Relaxed point defects in Ta4Nb3C6 (R3)

Each is one defect in a periodic cell, named by the atoms that it adds and removes. Nearby atoms may have rearranged, and its site needn't be the most stable one. Unless it was free, the lattice is the bulk crystal's, which may come from another functional.

O in place of one C atom (C35Nb18OTa24), relaxed in r2SCAN:
78
Lattice="0 -9.6235 -2.5856 -8.3342 -4.8118 2.5856 -8.3342 9.6235 -5.1711" pbc="T T T"
Ta -12.509 -2.414 -6.454
Nb -7.126 -1.446 -6.383
Nb -10.202 -0.309 -6.397
Nb -7.679 1.771 -6.405
C -11.303 -3.763 -5.174
C -14.269 -2.761 -5.17
C -5.941 -2.763 -5.167
C -8.942 -1.726 -5.172
C -11.922 -0.688 -5.17
C -6.52 0.34 -5.15
C -9.531 1.39 -5.166
C -7.133 3.457 -5.168
C -10.109 4.457 -5.171
C -7.753 6.526 -5.168
Ta -10.638 -2.07 -3.959
Ta -13.717 -0.951 -3.961
Ta -5.396 -1.047 -3.958
Ta -9.56 6.278 -3.971
Ta -13.144 -4.188 -3.919
Ta -4.808 -4.177 -3.942
Ta -16.654 -0.014 -3.878
Ta -8.319 0.004 -3.893
Ta -8.98 3.027 -3.939
Ta -6.465 5.158 -3.928
Ta -4.14 -7.129 -3.802
Nb -7.116 -6.272 -3.813
Nb -10.215 -5.146 -3.822
Nb -7.705 -3.044 -3.789
Nb -11.289 0.947 -3.801
Nb -14.375 2.094 -3.803
Nb -6.076 2.133 -3.848
Nb -11.847 4.189 -3.812
C -11.311 -8.58 -2.586
C -2.976 -8.574 -2.599
C -5.919 -7.574 -2.597
C -8.947 -6.529 -2.591
C -11.936 -5.501 -2.565
C -3.584 -5.505 -2.581
C -6.541 -4.476 -2.58
C -9.53 -3.418 -2.575
C -7.121 -1.354 -2.594
C -10.114 -0.358 -2.587
C -13.11 0.683 -2.584
C -7.764 1.72 -2.593
C -10.702 2.742 -2.588
C -13.693 3.801 -2.579
C -5.36 3.784 -2.577
O -4.837 0.68 -2.548
Ta -4.803 -9 -1.385
Ta -10.654 -6.871 -1.356
Ta -2.288 -6.888 -1.362
Ta -5.407 -5.774 -1.351
Nb -7.146 -11.059 -1.252
Ta -8.33 -4.814 -1.297
Nb -2.967 -3.879 -1.253
Nb -11.205 -3.829 -1.311
Ta -8.947 -1.734 -1.342
Ta -6.628 0.318 -1.261
Ta -9.538 1.428 -1.347
Ta -12.495 2.414 -1.306
Nb -10.173 -9.941 -1.237
Nb -7.677 -7.884 -1.246
Nb -6.003 -2.719 -1.234
Nb -11.855 -0.66 -1.222
Nb -3.454 -0.709 -1.196
C -8.934 -11.359 -0.004
C -6.527 -9.278 0.004
C -9.52 -8.237 -0.007
C -7.132 -6.169 -0.004
C -10.111 -5.166 -0.008
C -4.773 -4.134 0
C -7.748 -3.108 0.002
C -10.72 -2.085 -0.008
C -2.366 -2.064 -0.009
C -5.339 -1.013 -0.02
Ta -8.967 -6.597 1.205
Ta -6.463 -4.474 1.231
Ta -9.576 -3.371 1.211
